Relaxed structures from a DFT study of these cases:
- an O vacancy with added H near the interface of amorphous Al2O3 on amorphous InGa3Zn2O8
- an O vacancy near the interface of amorphous Al2O3 on amorphous InGa3Zn2O8

They can include metastable forms and reference structures, such as a clean host or a free molecule. Learned potentials proposed many of the starting structures, and made any amorphous part.

A periodic cell (Al52Ga30HIn10O157Zn20, charge +2, net moment 1 μB), relaxed in r2SCAN:
270
Lattice="11 0 0 0 11 0 0 0 25.3497" pbc="T T T"
O 7.866 9.393 0.202
Ga 8.338 3.917 0.262
O 0.233 9.861 0.276
In 2.464 3.913 0.506
Zn 3.563 0.664 0.709
O 5.562 7.175 0.678
Zn 7.594 0.362 0.782
Ga 9.557 9.081 0.928
Ga 5.501 5.224 1.017
Ga 3.416 7.346 1.02
O 5.76 3.186 1.247
O 3.648 5.473 1.191
O 8.932 5.459 1.18
In 10.961 6.169 1.222
O 1.484 7.703 1.184
O 8.954 2.807 1.611
O 0.316 0.958 1.75
O 2.946 2.267 1.69
Zn 10.894 2.836 1.698
O 3.267 10.059 1.712
Zn 1.412 9.691 1.901
O 8.956 10.546 2.14
O 6.247 0.339 2.193
O 0.81 4.431 2.266
O 9.847 7.786 2.29
Ga 6.006 2.077 2.649
O 5.988 5.523 2.825
Zn 8.274 6.404 2.781
O 3.912 7.805 2.795
O 7.225 8.006 3.055
Ga 10.257 0.359 3.18
Zn 8.677 3.664 3.288
Ga 5.601 7.297 3.38
Ga 3.824 9.828 3.442
Ga 2.806 1.994 3.477
In 7.26 10.009 3.495
O 0.355 9.814 3.59
O 0.918 6.688 3.821
O 7.263 2.45 3.943
O 4.621 2.533 3.884
Zn 4.761 4.571 3.929
Ga 10.687 8.05 3.936
O 2.843 0.314 4.113
Ga 1.252 4.79 4.053
O 9.993 1.874 4.259
O 8.712 5.24 4.3
Zn 2.754 7.118 4.334
O 5.391 9.734 4.395
O 1.723 2.937 4.573
O 3.082 5.201 4.668
O 8.673 10.69 4.907
O 2.923 8.89 5.043
Zn 1.581 10.328 5.121
Ga 8.299 1.528 5.209
O 5.153 7.213 5.193
Ga 5.472 2.443 5.58
O 5.898 4.252 5.628
O 10.015 7.995 5.611
O 0.505 4.702 5.804
Zn 10.701 2.903 5.854
Ga 4.587 8.845 5.987
O 6.641 1.129 6.099
In 7.81 4.995 6.208
Zn 4.806 5.839 6.425
O 8.746 2.873 6.489
In 2.424 3.873 6.53
Zn 10.743 6.333 6.574
O 4.025 2.433 6.738
In 9.125 9.575 6.678
O 0.552 10.302 6.69
O 4.519 10.447 6.995
O 7.091 9.165 7.198
O 0.951 2.455 7.426
O 1.339 7.059 7.442
Ga 6.3 10.805 7.386
O 9.187 5.759 7.484
Zn 1.528 0.593 7.739
O 3.633 5.088 7.748
O 6.324 5.997 7.654
O 4.215 8.048 7.795
Ga 0.865 8.75 7.761
O 8.856 0.26 8.059
Ga 4.438 1.927 8.45
In 8.035 2.217 8.46
O 10.119 8.857 8.452
O 6.123 1.173 8.689
Zn 2.893 6.713 8.666
Ga 3.858 9.79 8.684
In 6.19 7.825 8.761
O 3.14 0.75 8.903
O 2.025 9.536 8.906
Ga 5.475 4.827 8.956
O 7.146 3.992 9.117
Ga 0.381 2.736 9.199
Zn 8.798 5.114 9.236
O 9.657 3.219 9.499
O 5.494 9.709 9.621
O 0.251 0.884 9.716
O 4.524 3.297 9.667
O 1.648 3.953 9.78
Ga 9.6 10.931 9.754
Ga 9.507 7.904 9.883
O 4.896 6.305 9.959
O 7.78 7.348 9.994
Zn 1.901 0.061 10.361
O 10.073 6.235 10.354
Zn 6.306 0.242 10.55
O 8.218 0.992 10.555
O 2.15 6.952 10.584
Ga 3.099 3.356 10.813
O 9.818 9.473 10.957
In 0.792 5.427 11.099
O 3.009 9.845 11.316
O 2.474 1.774 11.545
In 9.147 2.594 11.614
Zn 7.863 6.305 11.707
Ga 4.461 6.373 11.743
Ga 2.225 8.317 11.848
O 0.011 3.539 11.922
O 5.339 1.039 12.046
O 3.538 4.694 12.03
O 8.256 4.47 12.149
O 6.102 6.872 12.439
Zn 3.687 0.201 12.515
O 10.319 1.134 12.825
Ga 1.107 1.571 12.815
Ga 9.881 9.091 12.784
O 3.519 7.496 12.946
O 8.538 7.819 12.975
O 0.67 8.342 12.962
O 0.69 5.646 13.234
Ga 6.203 1.893 13.377
O 1.987 0.085 13.531
Ga 6.773 8.246 13.506
O 8.051 2.14 13.622
Al 0.087 4.066 13.615
O 6.008 3.702 13.662
Zn 4.13 4.166 13.747
Al 7.853 4.09 13.823
O 6.6 10.034 13.762
O 1.313 2.888 14.068
Al 0.768 7.057 14.216
O 9.755 10.042 14.359
Ga 9.479 0.966 14.553
O 9.61 4.061 14.579
O 7.547 5.587 14.83
Al 3.77 7.521 14.757
O 4.246 5.74 15.011
O 5.556 1.382 15.096
O 5.835 7.628 15.102
O 3.39 9.293 15.115
Al 2.033 10.486 15.165
O 2.134 6.818 15.259
O 10.393 7.293 15.262
Al 6.519 10.867 15.282
O 3.337 3.456 15.497
Al 5.915 5.817 15.62
Al 8.846 6.511 15.681
Al 1.547 2.541 15.827
Al 10.004 9.006 15.806
O 8.125 0.378 15.884
O 10.616 1.904 15.899
Al 2.616 5.167 15.888
O 2.363 0.972 16.05
Al 4.852 2.719 16.136
O 8.354 8.228 16.101
O 0.684 9.685 16.092
O 0.932 4.305 16.171
Al 9.954 3.581 16.339
O 5.876 4.153 16.455
O 5.799 9.846 16.506
Al 6.65 8.254 16.71
Al 4.133 9.38 16.738
O 8.217 2.906 16.894
O 9.136 5.222 16.925
O 4.222 7.686 17.096
O 6.813 6.378 17.215
Al 7.411 4.447 17.303
Al 8.098 1.241 17.436
O 4.431 1.985 17.645
O 2.77 5.348 17.641
O 2.977 10.208 17.666
O 1.688 2.546 17.822
Al 1.214 9.615 17.827
Al 2.816 1.042 17.919
O 10.44 3.466 18.179
Al 1.335 4.357 18.221
Al 3.04 7.008 18.192
O 6.664 0.693 18.319
O 1.549 7.945 18.273
O 10.332 9.069 18.297
O 6.977 8.616 18.443
O 9.476 0.826 18.476
Al 0.064 1.796 18.487
O 1.004 0.219 18.624
O 0.257 5.731 18.691
Al 9.633 5.048 18.79
Al 7.351 6.964 18.93
Al 10.907 7.448 19.038
Al 5.266 1.645 19.194
O 9.059 6.728 19.206
Al 6.493 10.156 19.357
Al 9.554 10.274 19.387
O 3.53 1.006 19.669
O 4.878 9.404 19.708
O 3.613 6.832 19.849
O 6.111 6.326 20.011
O 6.13 3.032 20.123
O 1.966 4.308 20.073
O 0.5 1.955 20.257
H 9.574 3.288 20.303
O 8.041 10.12 20.25
Al 1.054 0.196 20.506
O 9.352 4.221 20.453
O 5.827 0.56 20.612
O 2.22 9.819 20.606
O 0.395 7.496 20.746
Al 5.035 7.853 20.665
Al 3.902 10.55 20.688
Al 6.02 4.72 20.75
Al 3.01 5.532 20.849
O 10.523 10.354 20.818
Al 1.372 3.092 21.222
Al 6.639 1.884 21.515
O 4.367 4.579 21.455
Al 1.909 8.274 21.581
O 6.444 8.432 21.593
Al 0.315 5.986 21.764
O 3.736 8.306 21.91
Al 7.689 9.551 21.9
O 8.303 2.347 22.07
O 7.171 4.894 22.122
O 2.022 6.312 22.082
Al 8.844 4.257 22.231
O 1.071 0.447 22.294
O 2.664 2.519 22.331
O 0.355 4.12 22.279
O 4.001 0.013 22.492
O 9.71 6.068 22.487
Al 10.701 10.192 22.622
O 9.183 9.047 22.713
Al 4.136 3.401 22.765
O 7.147 0.061 22.871
O 5.654 2.501 22.859
O 0.929 8.868 23.043
Al 2.535 0.846 23.084
O 5.016 6.368 23.369
Al 8.458 1.268 23.496
Al 6.588 5.786 23.544
Al 9.266 7.454 23.508
Al 4.275 7.907 23.519
Al 5.429 10.819 23.575
O 9.99 0.447 23.891
Al 0.07 3.933 24.049
O 9.301 3.922 23.974
O 7.632 7.104 24.086
O 5.455 9.142 24.137
O 4.062 3.489 24.503
O 2.94 8.02 24.648
O 2.122 0.519 24.724
Al 5.731 2.61 24.824
Al 1.114 8.376 24.789
O 5.135 0.887 24.93
O 7.562 1.92 24.88
O 6.651 4.576 24.879
O 0.954 5.151 24.931
O 10.352 7.627 24.901
O 0.505 2.561 25.037
Al 6.641 8.222 25.107
Al 0.41 0.726 25.247

A periodic cell (Al52Ga30HIn10O157Zn20, charge +2, net moment 1 μB), relaxed in r2SCAN:
270
Lattice="11 0 0 0 11 0 0 0 25.3497" pbc="T T T"
O 5.384 7.082 0.138
O 7.859 9.423 0.16
Ga 8.252 3.988 0.273
O 0.242 9.918 0.302
In 2.435 3.863 0.476
Zn 7.557 0.366 0.671
Zn 3.615 0.658 0.707
Ga 5.446 5.233 0.898
Ga 9.544 9.119 0.948
O 8.855 5.558 1.063
Ga 3.237 7.277 1.081
O 5.855 3.257 1.16
O 3.598 5.435 1.174
In 10.909 6.19 1.286
O 1.4 7.749 1.253
O 8.942 2.895 1.586
O 3.012 2.269 1.672
O 3.255 10.071 1.708
O 0.328 0.991 1.8
Zn 10.869 2.855 1.768
Zn 1.39 9.78 1.945
O 6.238 0.402 2.129
O 8.954 10.604 2.086
O 0.771 4.459 2.292
O 9.781 7.818 2.335
Ga 6.021 2.141 2.597
O 5.95 5.626 2.684
Zn 8.184 6.456 2.72
O 3.895 7.785 2.748
O 7.093 8.093 2.713
Ga 10.216 0.376 3.225
Zn 8.693 3.705 3.31
Ga 5.582 7.374 3.397
Ga 3.819 9.859 3.436
In 7.257 10.051 3.41
Ga 2.826 2.022 3.467
O 0.335 9.839 3.62
O 4.636 2.595 3.827
O 0.884 6.711 3.829
O 7.261 2.501 3.905
Zn 4.772 4.646 3.866
Ga 10.655 8.073 3.965
O 2.858 0.341 4.117
Ga 1.25 4.806 4.065
O 9.97 1.957 4.235
O 8.649 5.332 4.248
Zn 2.714 7.144 4.331
O 5.413 9.669 4.325
O 1.744 2.965 4.558
O 3.086 5.249 4.638
O 8.698 10.731 4.823
O 2.951 8.906 5.013
Zn 1.596 10.346 5.138
Ga 8.276 1.567 5.188
O 5.228 7.217 5.199
Ga 5.473 2.495 5.538
O 5.887 4.309 5.561
O 9.971 8.011 5.636
O 0.49 4.715 5.803
Zn 10.662 2.93 5.884
O 6.61 1.126 6.013
Ga 4.611 8.839 5.986
In 7.793 5.054 6.189
Zn 4.785 5.84 6.425
O 8.699 2.916 6.476
In 2.412 3.875 6.534
Zn 10.728 6.346 6.581
O 4.039 2.464 6.711
In 9.122 9.63 6.664
O 0.524 10.304 6.684
O 4.521 10.454 6.957
O 7.084 9.185 7.162
Ga 6.303 10.835 7.344
O 0.934 2.458 7.414
O 9.171 5.781 7.492
O 1.293 7.093 7.459
Zn 1.52 0.597 7.735
O 3.598 5.114 7.743
O 6.312 5.997 7.661
O 4.21 8.05 7.775
Ga 0.822 8.777 7.798
O 8.846 0.3 8.023
Ga 4.442 1.945 8.425
In 8.037 2.245 8.475
O 10.091 8.97 8.558
O 6.129 1.192 8.653
Zn 2.859 6.725 8.667
Ga 3.859 9.806 8.653
In 6.195 7.842 8.754
O 3.147 0.766 8.885
O 2.028 9.563 8.885
Ga 5.483 4.842 8.98
Ga 0.374 2.728 9.192
O 7.147 4.011 9.185
Zn 8.8 5.117 9.236
O 9.662 3.233 9.52
O 4.514 3.311 9.649
O 5.484 9.718 9.597
O 0.244 0.876 9.716
Ga 9.611 10.872 9.719
O 1.622 3.958 9.791
O 4.885 6.323 9.97
Ga 9.487 7.937 9.965
O 7.748 7.409 10.054
Zn 1.904 0.071 10.352
O 10.005 6.239 10.423
Zn 6.332 0.228 10.517
O 8.237 0.967 10.538
O 2.044 6.966 10.551
Ga 3.088 3.363 10.795
In 0.75 5.416 11.121
O 9.793 9.473 11.07
O 2.984 9.835 11.31
O 2.486 1.78 11.552
In 9.17 2.54 11.622
Zn 7.929 6.274 11.715
Ga 4.524 6.331 11.762
Ga 2.195 8.303 11.822
O 5.375 0.981 12.044
O 0.022 3.504 11.967
O 3.542 4.685 12.028
O 8.323 4.443 12.2
Zn 3.703 0.187 12.48
O 6.159 6.773 12.507
Ga 1.119 1.572 12.826
O 10.336 1.093 12.899
O 3.539 7.493 12.881
Ga 9.884 9.079 12.901
O 0.69 8.348 13.021
O 8.591 7.726 13.116
O 0.669 5.649 13.283
Ga 6.223 1.823 13.39
O 2.028 0.095 13.534
O 6.007 3.647 13.611
Al 0.083 4.059 13.65
Ga 6.81 8.188 13.554
O 8.069 2.113 13.667
Zn 4.102 4.056 13.725
Al 7.865 4.001 13.824
O 6.681 9.977 13.791
O 1.297 2.871 14.108
Al 0.771 7.067 14.268
O 9.78 9.994 14.518
Ga 9.527 0.928 14.625
O 9.635 4.064 14.667
Al 3.773 7.507 14.66
O 4.171 5.693 14.932
O 7.562 5.399 15.011
O 5.556 1.279 15.095
O 5.787 7.546 15.083
O 3.448 9.267 15.11
Al 2.082 10.468 15.145
O 2.161 6.853 15.286
Al 6.582 10.787 15.321
O 10.441 7.285 15.384
O 3.32 3.417 15.507
Al 5.801 5.75 15.552
Al 8.891 6.512 15.713
O 8.144 0.422 15.919
Al 1.579 2.526 15.856
Al 2.628 5.181 15.905
O 10.651 1.913 15.997
Al 10.044 8.976 16.018
O 2.392 0.943 16.069
Al 4.813 2.605 16.107
O 0.804 9.631 16.103
O 0.969 4.323 16.212
O 8.306 8.13 16.194
O 5.829 4.021 16.328
Al 10.028 3.605 16.418
O 5.887 9.745 16.537
Al 4.205 9.361 16.71
Al 7.437 4.519 16.84
Al 6.577 8.045 16.852
O 8.237 2.967 16.994
O 9.116 5.264 17.052
O 6.604 6.178 17.159
O 4.368 7.716 17.236
Al 8.098 1.275 17.466
O 4.442 1.954 17.661
O 2.857 5.38 17.666
O 3.112 10.215 17.699
O 1.723 2.55 17.827
Al 1.366 9.63 17.81
Al 2.838 1.04 17.94
O 10.355 9.093 18.149
O 10.499 3.529 18.234
Al 1.39 4.379 18.221
O 6.669 0.638 18.284
Al 3.181 7.019 18.302
O 1.696 8.005 18.401
O 9.496 0.853 18.475
Al 0.085 1.823 18.498
O 6.915 8.514 18.542
O 1.042 0.205 18.598
O 0.37 5.843 18.563
H 6.235 5.869 18.665
Al 9.789 5.157 18.856
Al 10.99 7.517 19.019
Al 5.296 1.603 19.185
O 9.167 6.877 19.223
Al 6.457 10.118 19.341
Al 9.596 10.294 19.328
O 6.518 5.829 19.638
O 3.533 0.985 19.686
Al 7.578 7.369 19.697
O 3.869 6.721 19.952
O 4.949 9.29 20.03
O 6.254 2.892 20.094
O 1.968 4.284 20.065
O 0.551 1.904 20.242
O 8.066 10.062 20.18
Al 1.071 0.169 20.492
O 5.818 0.493 20.537
O 9.816 4.738 20.584
O 2.213 9.785 20.626
Al 3.88 10.54 20.717
Al 6.092 4.49 20.764
O 0.307 7.538 20.757
O 10.524 10.336 20.788
Al 3.037 5.462 20.877
Al 4.944 7.793 21.07
Al 1.35 3.061 21.22
O 6.886 8.026 21.243
O 4.417 4.465 21.424
Al 6.762 1.644 21.562
Al 0.146 5.856 21.552
Al 1.811 8.245 21.657
Al 7.745 9.534 21.856
O 8.397 2.362 21.979
O 7.287 4.895 22.027
O 1.917 6.259 21.955
Al 8.993 4.255 22.092
O 3.594 8.349 22.124
O 1.055 0.429 22.287
O 2.667 2.47 22.299
O 0.397 4.012 22.357
O 3.983 0.044 22.486
Al 10.685 10.246 22.635
Al 4.164 3.269 22.708
O 9.816 6.014 22.749
O 5.207 6.635 22.712
O 9.199 9.087 22.735
O 7.018 10.991 22.657
O 5.712 2.434 22.8
Al 2.509 0.829 23.081
O 0.863 8.886 23.098
Al 6.64 5.867 23.377
Al 5.427 10.85 23.519
Al 8.851 1.84 23.622
Al 9.333 7.489 23.555
Al 4.279 7.838 23.694
O 10.065 0.586 23.937
O 9.325 3.661 23.939
O 7.646 7.171 23.997
O 5.499 9.151 24.007
Al 0.104 3.999 24.084
O 4.099 3.512 24.435
O 2.145 0.55 24.736
O 6.624 4.645 24.712
O 2.864 7.928 24.701
O 7.563 1.957 24.827
Al 5.767 2.613 24.751
Al 1.061 8.411 24.839
O 5.168 0.89 24.903
O 0.934 5.22 24.991
O 10.31 7.71 24.998
Al 6.663 8.252 25.039
O 0.58 2.629 25.097
Al 0.452 0.769 25.301

A periodic cell (Al52Ga30HIn10O157Zn20, charge +3), relaxed in r2SCAN:
270
Lattice="11 0 0 0 11 0 0 0 25.3497" pbc="T T T"
Ga 8.331 3.913 0.243
O 7.854 9.41 0.211
O 0.238 9.877 0.285
In 2.445 3.892 0.527
O 5.501 7.158 0.594
Zn 3.574 0.664 0.703
Zn 7.602 0.382 0.773
Ga 9.551 9.087 0.944
Ga 5.488 5.22 1.004
Ga 3.389 7.322 1.042
O 5.761 3.199 1.232
O 3.634 5.45 1.217
O 8.918 5.448 1.185
O 1.473 7.713 1.22
In 10.95 6.17 1.279
O 8.926 2.799 1.605
O 2.957 2.255 1.701
Zn 10.866 2.827 1.731
O 3.269 10.067 1.717
O 0.325 0.954 1.778
Zn 1.41 9.712 1.911
O 8.954 10.557 2.143
O 6.242 0.36 2.179
O 0.78 4.418 2.312
O 9.822 7.792 2.326
Ga 5.998 2.095 2.641
O 5.98 5.539 2.811
Zn 8.247 6.429 2.762
O 3.907 7.802 2.803
O 7.183 8.031 2.981
Ga 10.252 0.356 3.196
Zn 8.642 3.709 3.254
Ga 5.591 7.303 3.4
Ga 3.825 9.837 3.444
Ga 2.799 1.992 3.486
In 7.249 10.023 3.477
O 0.347 9.812 3.604
O 0.891 6.686 3.845
O 7.252 2.48 3.938
O 4.614 2.55 3.879
Zn 4.741 4.587 3.909
Ga 10.67 8.058 3.96
O 2.846 0.316 4.132
Ga 1.24 4.787 4.078
O 9.994 1.877 4.266
O 8.7 5.272 4.288
Zn 2.728 7.124 4.323
O 5.389 9.741 4.399
O 1.73 2.936 4.598
O 3.074 5.216 4.68
O 8.655 10.704 4.901
O 2.921 8.885 5.047
Zn 1.575 10.32 5.118
Ga 8.295 1.553 5.192
O 5.186 7.224 5.213
Ga 5.47 2.469 5.568
O 5.888 4.277 5.619
O 10.015 8.02 5.645
Zn 10.705 2.893 5.85
O 0.5 4.699 5.831
Ga 4.579 8.847 5.987
O 6.639 1.155 6.092
In 7.805 5.014 6.188
Zn 4.799 5.842 6.427
O 8.738 2.898 6.484
In 2.425 3.876 6.538
Zn 10.731 6.336 6.571
O 4.031 2.442 6.743
In 9.12 9.611 6.68
O 0.547 10.32 6.693
O 4.508 10.45 6.997
O 7.092 9.187 7.21
O 0.954 2.439 7.427
Ga 6.289 10.823 7.352
O 9.161 5.799 7.483
O 1.299 7.078 7.462
Zn 1.595 0.599 7.683
O 6.323 5.998 7.667
O 3.624 5.099 7.757
O 4.207 8.049 7.797
Ga 0.841 8.773 7.767
O 8.867 0.289 8.052
In 8.028 2.224 8.444
Ga 4.448 1.933 8.451
O 10.109 8.938 8.515
Zn 2.869 6.724 8.645
O 6.126 1.167 8.684
Ga 3.859 9.789 8.689
In 6.19 7.837 8.752
O 3.142 0.765 8.908
O 2.024 9.552 8.891
Ga 5.476 4.836 8.957
Ga 0.37 2.71 9.187
O 7.142 3.989 9.154
Zn 8.798 5.093 9.205
O 9.654 3.221 9.499
O 5.474 9.695 9.644
O 4.523 3.309 9.664
Ga 9.602 10.9 9.743
O 0.223 0.895 9.781
O 1.619 3.953 9.774
Ga 9.49 7.927 9.91
O 4.902 6.315 9.966
O 7.748 7.439 10.052
Zn 1.875 0.059 10.334
O 10.003 6.234 10.381
Zn 6.324 0.216 10.529
O 2.064 6.963 10.537
O 8.218 0.97 10.557
Ga 3.088 3.377 10.788
O 9.796 9.472 11.022
In 0.748 5.419 11.068
O 2.988 9.854 11.296
O 2.478 1.802 11.542
In 9.143 2.562 11.598
Zn 7.913 6.297 11.675
Ga 4.512 6.351 11.742
Ga 2.202 8.317 11.786
O 0.005 3.499 11.933
O 5.351 1.034 12.018
O 3.53 4.709 12.018
O 8.321 4.484 12.184
Zn 3.675 0.239 12.448
O 6.145 6.804 12.49
Ga 1.089 1.603 12.787
Ga 9.882 9.096 12.845
O 10.307 1.11 12.868
O 3.526 7.504 12.873
O 0.684 8.361 12.968
O 8.593 7.747 13.074
O 0.655 5.65 13.213
Ga 6.195 1.923 13.327
O 1.995 0.118 13.499
Ga 6.816 8.226 13.485
O 8.044 2.168 13.633
O 6.005 3.733 13.599
Al 0.059 4.072 13.606
Zn 4.114 4.144 13.72
O 6.668 10.014 13.726
Al 7.85 4.057 13.808
O 1.276 2.896 14.08
Al 0.76 7.063 14.186
O 9.773 10.002 14.462
Ga 9.513 0.936 14.588
O 9.62 4.132 14.647
Al 3.71 7.523 14.654
O 5.536 1.386 15.042
O 4.197 5.761 14.959
O 7.539 5.415 15.066
O 5.907 7.591 15.097
O 3.415 9.274 15.084
Al 2.073 10.503 15.108
O 2.121 6.828 15.232
Al 6.543 10.898 15.214
O 10.462 7.277 15.327
O 3.308 3.465 15.471
Al 5.795 5.845 15.656
Al 8.937 6.48 15.688
Al 1.552 2.528 15.824
O 8.115 0.442 15.866
O 10.627 1.915 15.929
Al 2.592 5.175 15.865
Al 10.075 8.975 15.934
O 2.395 0.973 16.032
Al 4.802 2.681 16.106
O 0.774 9.686 16.074
O 0.926 4.307 16.199
O 8.391 8.145 16.153
Al 10.034 3.597 16.383
O 5.795 4.12 16.394
O 5.845 9.858 16.423
Al 6.681 8.283 16.65
Al 4.197 9.373 16.684
Al 7.453 4.499 16.823
O 8.229 2.947 16.973
O 9.127 5.245 17.052
O 4.343 7.687 17.11
O 6.731 6.243 17.278
Al 8.095 1.246 17.449
O 4.442 1.998 17.647
O 2.801 5.359 17.618
O 3.103 10.251 17.638
O 1.704 2.541 17.813
Al 1.386 9.681 17.754
Al 2.857 1.067 17.922
O 10.482 3.47 18.217
Al 1.361 4.362 18.207
Al 3.167 6.993 18.194
O 1.73 8.021 18.2
O 10.331 8.984 18.178
O 6.659 0.67 18.296
O 9.499 0.777 18.434
O 6.898 8.6 18.397
Al 0.078 1.776 18.518
O 0.253 5.845 18.501
O 1.038 0.194 18.594
Al 9.769 5.002 18.879
Al 7.029 6.948 18.895
Al 0.202 7.534 18.925
Al 5.285 1.643 19.194
O 8.692 6.508 19.339
Al 9.566 10.214 19.341
Al 6.469 10.149 19.379
O 3.557 0.977 19.663
O 4.871 9.365 19.77
O 3.553 6.818 19.886
O 6.148 3.062 20.099
O 1.855 4.315 20.054
O 5.965 6.256 20.053
O 8.05 10.043 20.2
O 0.543 1.88 20.252
H 8.781 6.532 20.309
Al 1.049 0.138 20.503
O 5.879 0.569 20.588
O 9.797 4.655 20.613
O 2.19 9.743 20.58
O 0.275 7.471 20.651
Al 3.85 10.504 20.684
Al 4.974 7.825 20.781
O 10.519 10.294 20.779
Al 5.928 4.682 20.856
Al 2.92 5.512 20.865
Al 1.321 3.053 21.241
Al 6.667 1.885 21.505
O 4.258 4.527 21.465
Al 0.123 5.816 21.585
Al 1.824 8.189 21.615
O 6.474 8.395 21.564
Al 7.691 9.55 21.89
O 8.332 2.364 22.015
O 1.847 6.292 21.999
O 3.664 8.268 21.968
O 7.223 4.894 22.08
Al 8.924 4.222 22.173
O 1.069 0.37 22.285
O 2.652 2.445 22.296
O 0.417 4.036 22.385
O 4.002 10.986 22.465
O 9.728 6.098 22.628
Al 10.683 10.174 22.624
O 9.17 9.055 22.724
O 7.155 0.085 22.833
O 5.654 2.528 22.821
Al 4.084 3.343 22.772
Al 2.525 0.799 23.075
O 0.876 8.824 23.057
O 5.069 6.381 23.219
Al 8.487 1.314 23.479
Al 6.635 5.795 23.518
Al 9.28 7.483 23.576
Al 4.271 7.874 23.562
Al 5.435 10.82 23.554
O 9.997 0.462 23.88
O 9.299 3.862 23.962
Al 0.067 3.943 24.106
O 7.629 7.125 24.11
O 5.453 9.142 24.116
O 4.041 3.477 24.5
O 2.123 0.518 24.722
O 2.917 7.969 24.661
Al 5.73 2.623 24.807
O 6.64 4.58 24.849
Al 1.094 8.364 24.814
O 5.126 0.898 24.893
O 7.55 1.927 24.855
O 0.938 5.16 25.005
O 10.324 7.666 24.986
O 0.514 2.567 25.093
Al 6.632 8.237 25.116
Al 0.418 0.731 25.267
